Tetragonal Ba4CuAgSc2O8 from first principles

This crystal was built from Ba2CuAuO4 (P4/mmm; itself a constructed crystal) by replacing 50% of the Cu by Ag in an ordered pattern, then replacing Au by Sc.

Method
r2SCAN: meta-GGA DFT (VASP), gave the structure
PBEsol: plane-wave DFT (VASP), relaxed for itself
MACE-MPA-0: machine-learned potential, relaxed for itself

Computing times, on virtual CPUs of a shared Intel Xeon server
Method | k-points | One run
r2SCAN (VASP) | 6×6×6 | not given
r2SCAN (GPAW) | 6×6×6 | 51 min on 8 CPUs
PBEsol (VASP) | 6×6×6 | not given
MACE-MPA-0 | n/a | under 1 s on 1 CPU
PBEsol+DMFT (w2dynamics) | 6×6×6 | not given
One run is the wall time to compute the 16-atom cell from scratch, at fixed geometry with those k-points, plus any analysis of its bands, orbitals and charges, which differs between methods. DMFT's k-points and times are for primitive cells, which can have fewer atoms, and one run covers its bands and all the iterations of its loop.

A machine-learned potential finds that this structure, once disturbed, distorts and gains at least 223 meV per atom.

Structure
{"space_group": "I4/mmm (No. 139)", "abc_angstrom": [5.613, 5.613, 19.449], "angles": [90, 90, 90], "sites": [["O", "8h", 0.2646, 0.2646, 0], ["O", "4e", 0, 0, 0.1494], ["O", "4e", 0, 0, 0.347], ["Ag", "2a", 0, 0, 0], ["Cu", "2b", 0, 0, 0.5], ["Ba", "8g", 0, 0.5, 0.0974], ["Sc", "4e", 0, 0, 0.2486]]}

Ba has 8 O at 2.75 to 3.01 Å; Cu has 4 O at 1.87 Å; Ag has 4 O at 2.10 Å.

Stability
At 0 K, MACE-MPA-0 finds it unstable, with imaginary vibration at the zone centre (down to 193i cm⁻¹).

Properties
Property | r2SCAN | PBEsol | MACE-MPA-0
Formation energy (eV/atom) | −2.144 | −2.004 | −2.007
Volume per atom (Å³) | 19.15 | 18.60 | 20.17

It has no band gap in r2SCAN. Dynamical mean-field theory (PBEsol+DMFT in w2dynamics; U = 9.4 eV and J = 0.98 eV on Cu d; a static U of 8 eV on O p) describes the paramagnet at 600 K. Such results depend on U and J, and some true Mott insulators stay metals. The paramagnet is a Fermi liquid. It has a mass enhancement of 1.0 and no large unscreened d moment.